Relaxed structures from a DFT study of the aqueous cleavage of the Ge-H bond of GeH(GeH3)F-H (a cluster model of germanium) by HF2⁻; 3 further explicit waters

They can include metastable forms and fragments. Learned potentials proposed many of the starting structures.

The reactants' complex (3 F, 2 Ge, 12 H and 3 O atoms, charge -1, singlet), relaxed in B3LYP-D4 in a continuum of water:
20
pbc="F F F"
F -3.534 0.166 -2.573
Ge -2.384 0.568 -1.165
Ge -0.313 -0.431 -1.957
H -3.165 -0.128 -0.042
F -0.993 1.135 0.771
F 1.006 2.269 0.579
O 2.971 0.405 0.298
O 1.969 -1.775 1.781
O -0.779 -1.213 2.011
H -2.527 2.096 -1.196
H -0.554 -1.095 -3.329
H 0.767 0.654 -2.113
H 0.183 -1.496 -0.964
H 0.086 1.755 0.662
H 2.298 1.115 0.396
H 3.77 0.761 0.716
H 1.007 -1.59 1.861
H 2.325 -1.019 1.265
H -1.257 -1.836 1.444
H -0.876 -0.342 1.556

The products' complex (3 F, 2 Ge, 12 H and 3 O atoms, charge -1, singlet), relaxed in B3LYP-D4 in a continuum of water:
20
pbc="F F F"
F 0.575 -2.029 1.048
Ge 1.088 -0.786 -0.356
Ge 0.726 1.149 1.084
H 3.901 -0.212 1.164
F -0.331 -1.475 -1.284
F 1.349 0.355 -1.911
O -2.572 -0.06 -0.742
O -1.97 -1.335 1.836
O -0.939 1.823 -2.306
H 2.348 -1.597 -0.681
H -0.723 1.638 0.947
H 1.004 0.761 2.547
H 1.687 2.273 0.655
H 4.126 0.397 1.562
H -3.377 -0.381 -1.176
H -1.861 -0.668 -1.036
H -1.063 -1.624 1.597
H -2.28 -0.858 1.042
H -0.101 1.323 -2.203
H -1.585 1.305 -1.787

An intermediate (3 F, 2 Ge, 12 H and 3 O atoms, charge -1, singlet), relaxed in B3LYP-D4 in a continuum of water:
20
pbc="F F F"
F -1.883 -0.113 3.871
Ge -1.446 -0.592 2.099
Ge 0.092 1.227 1.607
H -2.881 -0.544 1.556
F -1.859 0.332 -1.991
F -0.057 1.41 -2.889
O 1.63 -1.718 -0.615
O -1.041 -1.383 -0.119
O 2.188 0.756 -1.638
H -0.895 -1.984 2.435
H -0.318 1.942 0.307
H 1.525 0.685 1.443
H 0.08 2.248 2.764
H -0.967 0.873 -2.441
H 1.873 -0.844 -1.017
H 1.796 -2.371 -1.311
H -1.347 -0.744 -0.808
H -0.079 -1.529 -0.304
H 1.358 1.034 -2.1
H 2.232 1.317 -0.849

An intermediate (3 F, 2 Ge, 12 H and 3 O atoms, charge -1, singlet), relaxed in B3LYP-D4 in a continuum of water:
20
pbc="F F F"
F 2.412 -1.043 0.925
Ge 0.544 -1.159 1.3
Ge 0.133 1.188 1.768
H 0.695 -2.149 2.462
F -3.017 -0.751 -0.017
F -1.665 -1.381 1.735
O -1.471 -0.592 -2.243
O 2.846 0.533 -1.286
O 0.314 1.489 -1.999
H 0.174 -1.766 -0.059
H 1.411 2.022 1.55
H -0.978 1.727 0.848
H -0.323 1.347 3.232
H -2.399 -1.041 0.803
H -0.34 0.75 -2.062
H -0.937 -1.4 -2.222
H 1.944 0.855 -1.512
H 2.719 -0.028 -0.494
H -2.04 -0.654 -1.442
H -0.022 2.053 -1.286
